Relaxed structures: I41/a CaWO4(001) on Fd-3m Si(110)

3 cells of CaWO4(001) on 4 of Si(110), with [100] along [001]; the film is strained by +4.0% and −1.9% in the plane and −0.6% along its normal. The learned potential PET-MAD placed the film on the substrate, for up to three pairs of terminations. DFT then relaxed up to 6 Å on each side of the interface, with the rest of the substrate held and the rest of the film rigid, and the same atoms of each slab alone.

The interface (21 Ca, 8 H, 84 O, 96 Si and 21 W atoms), relaxed in r2SCAN+rVV10:
230
Lattice="0 5.431 0 -15.3612 0 0 0 0 56" pbc="T T F"
H -15.353 2.223 6.558
H -11.513 2.223 6.558
H -7.673 2.223 6.558
H -3.832 2.223 6.558
H -13.43 4.58 6.558
H -9.589 4.58 6.558
H -5.749 4.58 6.558
H -1.909 4.58 6.558
Si -13.434 0.02 7.774
Si -9.593 0.02 7.774
Si -5.753 0.02 7.774
Si -1.913 0.02 7.774
Si -15.353 1.355 7.775
Si -11.513 1.355 7.775
Si -7.672 1.355 7.775
Si -3.832 1.355 7.775
Si -15.355 2.723 9.675
Si -11.515 2.723 9.675
Si -7.675 2.723 9.675
Si -3.834 2.723 9.675
Si -13.434 4.077 9.673
Si -9.594 4.077 9.673
Si -5.754 4.077 9.673
Si -1.913 4.077 9.673
Si -13.439 0.004 11.588
Si -9.598 0.004 11.588
Si -5.758 0.004 11.588
Si -1.918 0.004 11.588
Si -15.357 1.359 11.587
Si -11.517 1.359 11.587
Si -7.677 1.359 11.587
Si -3.836 1.359 11.587
Si -11.521 2.716 13.501
Si -7.681 2.716 13.501
Si -3.84 2.716 13.501
Si 0 2.716 13.501
Si -13.441 4.073 13.501
Si -9.601 4.073 13.501
Si -5.76 4.073 13.501
Si -1.92 4.073 13.501
Si -13.441 0 15.422
Si -9.601 0 15.422
Si -5.76 0 15.422
Si -1.92 0 15.422
Si -11.521 1.358 15.422
Si -7.681 1.358 15.422
Si -3.84 1.358 15.422
Si 0 1.358 15.422
Si -11.521 2.716 17.342
Si -7.681 2.716 17.342
Si -3.84 2.716 17.342
Si 0 2.716 17.342
Si -13.441 4.073 17.342
Si -9.601 4.073 17.342
Si -5.76 4.073 17.342
Si -1.92 4.073 17.342
Si -13.441 0 19.262
Si -9.601 0 19.262
Si -5.76 0 19.262
Si -1.92 0 19.262
Si -11.521 1.358 19.262
Si -7.681 1.358 19.262
Si -3.84 1.358 19.262
Si 0 1.358 19.262
Si -11.521 2.716 21.182
Si -7.681 2.716 21.182
Si -3.84 2.716 21.182
Si 0 2.716 21.182
Si -13.441 4.073 21.182
Si -9.601 4.073 21.182
Si -5.76 4.073 21.182
Si -1.92 4.073 21.182
Si -13.441 0 23.102
Si -9.601 0 23.102
Si -5.76 0 23.102
Si -1.92 0 23.102
Si -11.521 1.358 23.102
Si -7.681 1.358 23.102
Si -3.84 1.358 23.102
Si 0 1.358 23.102
Si -3.863 2.725 24.999
Si -0.01 2.728 25.008
Si -13.463 4.075 25.032
Si -9.609 4.074 25.042
Si -5.781 4.066 25.019
Si -1.928 4.058 24.978
Si -11.536 2.715 25.061
Si -7.691 2.686 25.068
Si -1.927 0.044 26.822
Si -13.545 0.04 26.938
Si -3.854 1.352 26.885
Si -11.591 1.313 26.989
Si -7.656 1.285 27.004
Si -0.06 1.447 26.964
Si -9.629 5.419 26.981
Si -5.718 5.362 26.967
Si -2 4.132 28.696
Si -11.646 2.827 28.786
Si -7.549 2.786 28.804
Si -9.629 3.956 28.776
Si -13.653 4.08 28.815
Si -3.75 2.576 28.855
Si -0.135 2.631 29.015
Si -5.654 4.14 28.967
O -2.111 5.185 30.013
O -7.352 1.985 30.343
O -11.786 2.173 30.429
O -13.702 4.971 30.37
O -8.674 5.02 30.997
W -2.657 1.295 31.112
W -12.887 0.936 31.314
O -2.687 3.025 31.576
Ca -0.521 4.079 31.614
W -7.839 0.914 31.734
O -4.226 0.849 31.752
Ca -10.316 3.68 31.773
Ca -4.935 3.984 31.774
O -11.621 0.158 32.311
O -1.341 0.69 32.288
O -14.055 1.827 32.278
O -9.085 1.858 32.628
O -6.537 0.174 32.73
O -6.501 2.919 33.412
O -14.135 4.61 33.364
O -11.716 2.947 33.471
O -9.001 4.563 33.584
O -1.231 3.176 33.668
O -3.773 4.543 33.67
Ca -0.116 1.117 34.274
Ca -5.187 1.007 34.444
Ca -10.37 1.052 34.435
W -12.947 3.808 34.428
W -7.707 3.732 34.483
W -2.545 3.779 34.681
O -3.46 2.385 35.409
O -13.78 2.514 35.356
O -8.571 2.461 35.413
O -12.075 5.086 35.356
O -6.885 4.995 35.468
O -1.755 5.134 35.569
O -11.175 2.489 36.24
O -6.055 2.489 36.24
O -0.934 2.489 36.24
O -14.602 5.078 36.242
O -9.482 5.078 36.242
O -4.362 5.078 36.242
Ca -12.89 1.066 37.249
Ca -7.769 1.066 37.249
Ca -2.649 1.066 37.249
W -10.329 3.783 37.175
W -5.209 3.783 37.175
W -0.088 3.783 37.175
O -14.229 3.014 38.214
O -9.109 3.014 38.214
O -3.988 3.014 38.214
O -11.548 4.544 38.221
O -6.428 4.544 38.221
O -1.307 4.544 38.221
O -14.228 0.299 39.076
O -9.108 0.299 39.076
O -3.987 0.299 39.076
O -11.546 1.828 39.072
O -6.426 1.828 39.072
O -1.306 1.828 39.072
Ca -12.89 3.781 40.042
Ca -7.769 3.781 40.042
Ca -2.649 3.781 40.042
W -10.327 1.067 40.117
W -5.207 1.067 40.117
W -0.086 1.067 40.117
O -11.174 5.204 41.05
O -6.054 5.204 41.05
O -0.934 5.204 41.05
O -14.601 2.361 41.052
O -9.48 2.361 41.052
O -4.36 2.361 41.052
O -12.042 2.363 41.838
O -6.922 2.363 41.838
O -1.801 2.363 41.838
O -13.735 5.204 41.837
O -8.615 5.204 41.837
O -3.495 5.204 41.837
W -12.889 1.067 42.771
W -7.769 1.067 42.771
W -2.648 1.067 42.771
Ca -10.33 3.782 42.845
Ca -5.209 3.782 42.845
Ca -0.089 3.782 42.845
O -11.669 0.299 43.81
O -6.548 0.299 43.81
O -1.428 0.299 43.81
O -14.108 1.828 43.817
O -8.988 1.828 43.817
O -3.867 1.828 43.817
O -11.659 2.995 44.708
O -6.539 2.995 44.708
O -1.418 2.995 44.708
O -14.12 4.565 44.707
O -9 4.565 44.707
O -3.879 4.565 44.707
Ca -10.331 1.065 45.665
Ca -5.21 1.065 45.665
Ca -0.09 1.065 45.665
W -12.889 3.781 45.724
W -7.769 3.781 45.724
W -2.648 3.781 45.724
O -13.773 2.489 46.62
O -8.652 2.489 46.62
O -3.532 2.489 46.62
O -12.006 5.076 46.618
O -6.886 5.076 46.618
O -1.765 5.076 46.618
O -11.271 2.489 47.501
O -6.15 2.489 47.501
O -1.03 2.489 47.501
O -14.511 5.078 47.501
O -9.39 5.078 47.501
O -4.27 5.078 47.501
Ca -12.893 1.066 48.37
Ca -7.772 1.066 48.37
Ca -2.652 1.066 48.37
W -10.333 3.785 48.384
W -5.213 3.785 48.384
W -0.093 3.785 48.384
O -14.328 2.866 49.378
O -9.208 2.866 49.378
O -4.088 2.866 49.378
O -11.457 4.709 49.376
O -6.336 4.709 49.376
O -1.216 4.709 49.376

The strained slab of I41/a CaWO4(001) alone (21 Ca, 84 O and 21 W atoms), relaxed in r2SCAN+rVV10:
126
Lattice="0 5.431 0 -15.3612 0 0 0 0 32" pbc="T T F"
O -12.097 2.254 6.668
O -6.977 2.254 6.668
O -1.855 2.255 6.669
O -13.829 5.332 6.669
O -8.709 5.332 6.669
O -3.588 5.333 6.668
W -12.962 1.077 7.654
W -7.842 1.077 7.654
W -2.721 1.078 7.654
Ca -10.402 3.792 7.699
Ca -5.281 3.792 7.699
Ca -0.161 3.792 7.699
O -11.675 0.17 8.563
O -6.554 0.17 8.563
O -1.434 0.17 8.563
O -14.249 1.983 8.565
O -9.129 1.983 8.565
O -4.008 1.983 8.565
O -11.747 2.935 9.462
O -6.626 2.935 9.462
O -1.506 2.935 9.462
O -14.176 4.647 9.463
O -9.056 4.647 9.463
O -3.936 4.647 9.463
Ca -10.402 1.074 10.393
Ca -5.281 1.074 10.393
Ca -0.161 1.074 10.393
W -12.962 3.79 10.459
W -7.841 3.79 10.459
W -2.721 3.79 10.459
O -13.813 2.525 11.407
O -8.693 2.525 11.407
O -3.572 2.525 11.407
O -12.108 5.051 11.409
O -6.987 5.051 11.409
O -1.867 5.051 11.409
O -11.246 2.493 12.21
O -6.126 2.493 12.21
O -1.006 2.493 12.21
O -14.674 5.082 12.211
O -9.553 5.082 12.211
O -4.433 5.082 12.211
W -10.4 3.787 13.144
W -5.28 3.787 13.144
W -0.16 3.787 13.144
Ca -12.961 1.07 13.219
Ca -7.841 1.07 13.219
Ca -2.72 1.07 13.219
O -14.3 3.018 14.183
O -9.18 3.018 14.183
O -4.059 3.018 14.183
O -11.619 4.548 14.19
O -6.499 4.548 14.19
O -1.378 4.548 14.19
O -14.3 0.303 15.046
O -9.179 0.303 15.046
O -4.059 0.303 15.046
O -11.618 1.832 15.041
O -6.497 1.832 15.041
O -1.377 1.832 15.041
Ca -12.961 3.785 16.011
Ca -7.841 3.785 16.011
Ca -2.72 3.785 16.011
W -10.399 1.071 16.086
W -5.278 1.071 16.086
W -0.158 1.071 16.086
O -14.672 2.365 17.021
O -9.551 2.365 17.021
O -4.431 2.365 17.021
O -11.246 5.208 17.019
O -6.125 5.208 17.019
O -1.005 5.208 17.019
O -12.114 2.367 17.808
O -6.993 2.367 17.808
O -1.873 2.367 17.808
O -13.807 5.208 17.806
O -8.686 5.208 17.806
O -3.566 5.208 17.806
W -12.96 1.071 18.74
W -7.84 1.071 18.74
W -2.72 1.071 18.74
Ca -10.401 3.786 18.815
Ca -5.28 3.786 18.815
Ca -0.16 3.786 18.815
O -11.74 0.303 19.779
O -6.62 0.303 19.779
O -1.499 0.303 19.779
O -14.179 1.832 19.786
O -9.059 1.832 19.786
O -3.939 1.832 19.786
O -11.73 2.999 20.677
O -6.61 2.999 20.677
O -1.49 2.999 20.677
O -14.191 4.569 20.676
O -9.071 4.569 20.676
O -3.951 4.569 20.676
Ca -10.402 1.069 21.634
Ca -5.282 1.069 21.634
Ca -0.161 1.069 21.634
W -12.961 3.785 21.694
W -7.84 3.785 21.694
W -2.72 3.785 21.694
O -13.844 2.492 22.589
O -8.724 2.492 22.589
O -3.603 2.492 22.589
O -12.077 5.08 22.587
O -6.957 5.08 22.587
O -1.837 5.08 22.587
O -11.342 2.493 23.471
O -6.222 2.493 23.471
O -1.101 2.493 23.471
O -14.582 5.082 23.47
O -9.462 5.082 23.47
O -4.341 5.082 23.47
Ca -12.964 1.07 24.339
Ca -7.844 1.07 24.339
Ca -2.723 1.07 24.339
W -10.405 3.789 24.353
W -5.284 3.789 24.353
W -0.164 3.789 24.353
O -14.4 2.87 25.347
O -9.279 2.87 25.347
O -4.159 2.87 25.347
O -11.528 4.713 25.346
O -6.408 4.713 25.346
O -1.287 4.713 25.346
